Relaxed crystal structures

Ta3CP (Cmcm), no spin, relaxed in r2SCAN:
{"group": "Cmcm", "cell": {"a": 3.311, "b": 10.459, "c": 8.013}, "sites": [["Ta", "4c", 0, 0.0673, 0.25], ["Ta", "8f", 0, 0.3637, 0.0604], ["P", "4c", 0, 0.7433, 0.25], ["C", "4a", 0, 0, 0]]}

Ta3CAs (Cmcm), no spin, relaxed in r2SCAN:
{"group": "Cmcm", "cell": {"a": 3.327, "b": 10.824, "c": 8.135}, "sites": [["Ta", "4c", 0, 0.0519, 0.25], ["Ta", "8f", 0, 0.3705, 0.0563], ["As", "4c", 0, 0.7393, 0.25], ["C", "4a", 0, 0, 0]]}

Ta3AlC (Cmcm), relaxed in PBEsol:
{"group": "Cmcm", "cell": {"a": 3.152, "b": 10.912, "c": 8.489}, "sites": [["Ta", "4c", 0, 0.0427, 0.25], ["Ta", "8f", 0, 0.3675, 0.0432], ["Al", "4c", 0, 0.7444, 0.25], ["C", "4a", 0, 0, 0]]}
